Ca4ZnCu5Al2 (Amm2)

Ca4ZnCu5Al2 was built from Ca2Zn3Al (P63/mmc; itself a constructed crystal) by replacing 83.3% of the Zn by Cu in an ordered pattern.

Method
r2SCAN: meta-GGA DFT (our DFT code), gave the structure
HSE06: hybrid DFT (our DFT code), relaxed for itself
PBEsol: plane-wave DFT (our DFT code), relaxed for itself

Computing times, on virtual CPUs of a shared AMD EPYC server
Method | k-points | One run
r2SCAN (our DFT code) | 6×6×4 | 1.9 min on 1 CPU
r2SCAN (VASP) | 6×6×4 | not given
PBEsol (our DFT code) | 6×6×4 | 96 s on 1 CPU
OFR2 (VASP) | 6×6×4 | not given
HSE06 (our DFT code) | 6×6×4 | 85 s on 8 CPUs
One run is the wall time to compute the 12-atom cell from scratch, at fixed geometry with those k-points, plus any analysis of its bands, orbitals and charges, which differs between methods.

HSE06 tends to make a metal's bands too wide and its moments too large, so a GGA is often nearer to measurement. The density of states is a broadened average over interpolated bands, and can be 20% or more from the value at the Fermi level itself.

Structure
data_Ca4ZnCu5Al2
_symmetry_space_group_name_H-M 'Amm2'
_symmetry_Int_Tables_number 38
_cell_length_a 8.525
_cell_length_b 5.475
_cell_length_c 9.418
_cell_angle_alpha 90
_cell_angle_beta 90
_cell_angle_gamma 90
loop_
_atom_site_label
_atom_site_fract_x
_atom_site_fract_y
_atom_site_fract_z
Al1 0.254 0 0.0018
Ca1 0.3111 0 0.6659
Ca2 0.1948 0 0.3338
Cu1 0.5 0 0.1654
Zn1 0 0 0.8312
Cu2 0 0.2433 0.0823
Cu3 0.5 0.2539 0.4179

Properties
Property | Method and value
Formation energy (eV/atom) | r2SCAN gives −0.212, HSE06 gives −0.195, PBEsol gives −0.207
Volume per atom (Å³) | r2SCAN gives 18.32, HSE06 gives 19.19, PBEsol gives 17.86
Bulk modulus (GPa) | r2SCAN gives 65, PBEsol gives 67
Density of states within 0.4 eV of E_F (states/eV per atom) | r2SCAN gives 0.44, HSE06 gives 0.37, PBEsol gives 0.48
Shear modulus (GPa) | r2SCAN gives 38, PBEsol gives 38

It has no band gap in r2SCAN. It has none in HSE06 either.

Stability
At 0 K, PBEsol finds no imaginary vibration at the zone centre. Its r2SCAN energy of mixing from Ca2Zn3Al and Ca2Cu3Al in the P63/mmc structure is −3 meV/atom.